Relaxed structures: I4/mmm In(001) on Fd-3m HfMo2(100)

5 cells of In(001) on 2 of HfMo2(100), with [2-10] along [001]; the film is strained by +1.9% and +1.9% in the plane and −3.6% along its normal. The learned potential PET-MAD placed the film on the substrate, for up to three pairs of terminations. DFT then relaxed up to 6 Å on each side of the interface, with the rest of the substrate held and the rest of the film rigid, and the same atoms of each slab alone.

The interface (Hf14In25Mo28), relaxed in r2SCAN+rVV10:
67
Lattice="5.3282 5.3282 0 -5.3282 5.3282 0 0 0 36" pbc="T T F"
Hf 0.024 2.668 6.504
Hf 0.024 7.996 6.504
Mo -2.657 4.07 7.248
Mo 2.671 4.07 7.248
Mo -2.666 6.585 7.247
Mo 2.662 6.585 7.247
Hf -5.319 5.331 8.172
Hf 0.009 5.331 8.172
Mo -1.323 2.664 9.086
Mo 1.336 2.664 9.092
Mo -1.323 7.992 9.086
Mo 1.336 7.993 9.092
Hf -2.661 5.329 10.008
Hf 2.667 5.329 10.008
Mo 0.001 1.327 10.947
Mo 0.001 3.995 10.946
Mo 0.001 6.656 10.947
Mo 0.001 9.323 10.946
Hf -2.664 2.664 11.88
Hf 2.664 2.664 11.88
Mo -3.996 5.328 12.822
Mo -1.332 5.328 12.822
Mo 1.332 5.328 12.822
Mo 3.996 5.328 12.822
Hf -0.001 2.666 13.775
Hf 0.002 7.991 13.776
Mo -2.663 4.006 14.717
Mo 2.66 4.007 14.712
Mo -2.662 6.647 14.716
Mo 2.66 6.654 14.709
Hf 0.001 0 15.671
Hf -0.004 5.33 15.692
Mo -1.319 2.67 16.588
Mo 1.31 2.652 16.584
Mo -1.315 7.996 16.578
Mo 1.31 7.999 16.602
Hf 2.667 5.332 17.448
Hf -2.68 5.322 17.474
Mo -0.002 1.252 18.506
Mo -0.061 9.411 18.521
Mo 0.025 4.053 18.552
Mo -0.011 6.616 18.553
In -2.649 2.648 19.137
In 2.66 2.672 19.116
In 1.895 5.364 20.51
In -1.628 5.296 20.554
In -4.612 5.294 20.995
In 0.069 2.811 21.274
In -0.145 7.852 21.257
In -2.693 2.942 22.528
In 3.398 4.637 22.912
In -2.826 6.829 22.942
In 0.247 0.386 25.129
In 1.313 3.583 25.129
In -1.884 4.648 25.129
In 2.379 6.78 25.129
In -0.819 7.845 25.129
In -0.82 2.51 27.408
In 3.443 4.641 27.408
In 0.246 5.707 27.408
In -2.951 6.773 27.408
In 1.312 8.904 27.408
In 0.246 0.381 29.709
In 1.312 3.578 29.709
In -1.885 4.644 29.709
In 2.377 6.775 29.709
In -0.82 7.841 29.709

The strained slab of I4/mmm In(001) alone (In25), relaxed in r2SCAN+rVV10:
25
Lattice="5.3282 5.3282 0 -5.3282 5.3282 0 0 0 22.4" pbc="T T F"
In 0.187 0.331 6.426
In 1.253 3.528 6.426
In -1.944 4.594 6.426
In 2.319 6.725 6.426
In -0.878 7.791 6.426
In -0.878 2.463 8.821
In 3.385 4.594 8.821
In 0.188 5.66 8.821
In -3.009 6.725 8.821
In 1.253 8.857 8.821
In 0.189 0.332 11.199
In 1.255 3.529 11.199
In -1.942 4.595 11.199
In 2.321 6.726 11.199
In -0.876 7.792 11.199
In -0.877 2.456 13.478
In 3.385 4.588 13.478
In 0.188 5.653 13.478
In -3.009 6.719 13.478
In 1.254 8.85 13.478
In 0.188 0.328 15.779
In 1.254 3.525 15.779
In -1.943 4.59 15.779
In 2.319 6.721 15.779
In -0.878 7.787 15.779

The interface (Hf14In25Mo28), relaxed in r2SCAN+rVV10:
67
Lattice="5.3282 5.3282 0 -5.3282 5.3282 0 0 0 35.84" pbc="T T F"
Mo -2.67 6.685 6.552
Mo 2.658 6.685 6.552
Hf 0.003 0.067 7.321
Hf 0.003 5.395 7.321
Mo -1.339 2.65 8.062
Mo 1.343 2.651 8.065
Mo -1.339 7.978 8.062
Mo 1.343 7.979 8.065
Hf -2.661 5.337 9.034
Hf 2.667 5.337 9.034
Mo 0.002 3.992 9.923
Mo 0.002 9.32 9.923
Mo 0.002 1.338 9.995
Mo 0.002 6.666 9.995
Hf -2.665 2.675 10.903
Hf 2.664 2.675 10.903
Mo -3.996 5.328 11.829
Mo -1.332 5.328 11.829
Mo 1.332 5.328 11.829
Mo 3.996 5.328 11.829
Hf 0 2.664 12.771
Hf 0 7.992 12.771
Mo -2.667 3.999 13.726
Mo 2.66 3.998 13.723
Mo -2.667 6.648 13.733
Mo 2.661 6.651 13.734
Hf -0.016 5.326 14.667
Hf 5.313 5.322 14.662
Mo -1.35 2.661 15.621
Mo 1.3 2.663 15.558
Mo -1.342 7.985 15.616
Mo 1.317 7.982 15.583
Hf -2.721 5.315 16.544
Hf 2.6 5.325 16.532
Mo -0.056 1.312 17.47
Mo -0.04 4.021 17.517
Mo -0.02 6.628 17.498
Mo -0.05 9.327 17.489
Hf 2.511 2.663 18.284
Hf 2.528 8.004 18.368
Mo -4.21 5.32 19.396
Mo 1.114 5.226 19.541
In 3.731 5.288 19.483
In -1.599 5.449 19.505
In -0.179 2.609 20.002
In 0.043 7.947 20.074
In 2.406 2.913 21.282
In -2.919 3.893 21.658
In 2.546 6.353 22.025
In -0.058 4.813 22.264
In 0.434 0.76 22.395
In -0.579 8.32 22.983
In -0.577 3.076 24.919
In -3.774 4.141 24.919
In 3.686 5.207 24.919
In 0.489 6.273 24.919
In -2.708 7.338 24.919
In 0.487 0.937 27.198
In 1.553 4.134 27.198
In -1.644 5.2 27.198
In 2.619 7.331 27.198
In -0.578 8.397 27.198
In -0.578 3.071 29.499
In -3.775 4.137 29.499
In 3.684 5.202 29.499
In 0.487 6.268 29.499
In -2.71 7.334 29.499

The interface (Hf14In25Mo28), relaxed in r2SCAN+rVV10:
67
Lattice="5.3282 5.3282 0 -5.3282 5.3282 0 0 0 35.84" pbc="T T F"
Mo -2.656 4.164 6.558
Mo 2.672 4.164 6.558
Mo -2.656 6.458 6.578
Mo 2.673 6.458 6.578
Hf -5.318 5.33 7.432
Hf 0.011 5.33 7.432
Mo -1.319 2.666 8.291
Mo 1.333 2.67 8.288
Mo -1.319 7.994 8.291
Mo 1.333 7.999 8.288
Hf -2.658 5.327 9.275
Hf 2.67 5.327 9.275
Mo 0.003 1.328 10.166
Mo 0.003 3.996 10.173
Mo 0.003 6.657 10.166
Mo 0.003 9.324 10.173
Hf -2.664 2.665 11.116
Hf 2.665 2.665 11.116
Mo -3.996 5.328 12.052
Mo -1.332 5.328 12.052
Mo 1.332 5.328 12.052
Mo 3.996 5.328 12.052
Hf 0 2.664 12.994
Hf 0 7.992 12.994
Mo -2.669 4.004 13.95
Mo 2.664 3.992 13.936
Mo -2.668 6.653 13.942
Mo 2.664 6.661 13.935
Hf -0.003 5.324 14.877
Hf 5.317 5.331 14.891
Mo 1.318 2.642 15.826
Mo -1.332 2.682 15.831
Mo -1.325 7.976 15.83
Mo 1.324 8.015 15.832
Hf 2.652 5.324 16.642
Hf -2.676 5.324 16.748
Mo -0.069 1.269 17.729
Mo 0.039 4.061 17.712
Mo 0.047 6.58 17.664
Mo -0.068 9.405 17.731
Hf -2.669 2.728 18.488
Hf -2.691 7.909 18.457
In 3.121 5.271 19.52
In -1.305 5.369 19.769
In -4.079 5.337 19.891
In 0.065 7.942 20.209
In 0.006 2.721 20.286
In 2.541 7.129 21.758
In 1.742 4.176 22.177
In -1.98 4.577 22.561
In 0.154 0.684 22.678
In -1.001 7.827 22.822
In -0.984 2.597 24.895
In 3.278 4.729 24.895
In 0.081 5.794 24.895
In -3.116 6.86 24.895
In 1.147 8.991 24.895
In 0.08 0.459 27.173
In 1.146 3.656 27.173
In -2.051 4.721 27.173
In 2.211 6.853 27.173
In -0.986 7.919 27.173
In -0.986 2.593 29.474
In 3.277 4.724 29.474
In 0.08 5.79 29.474
In -3.117 6.855 29.474
In 1.146 8.987 29.474
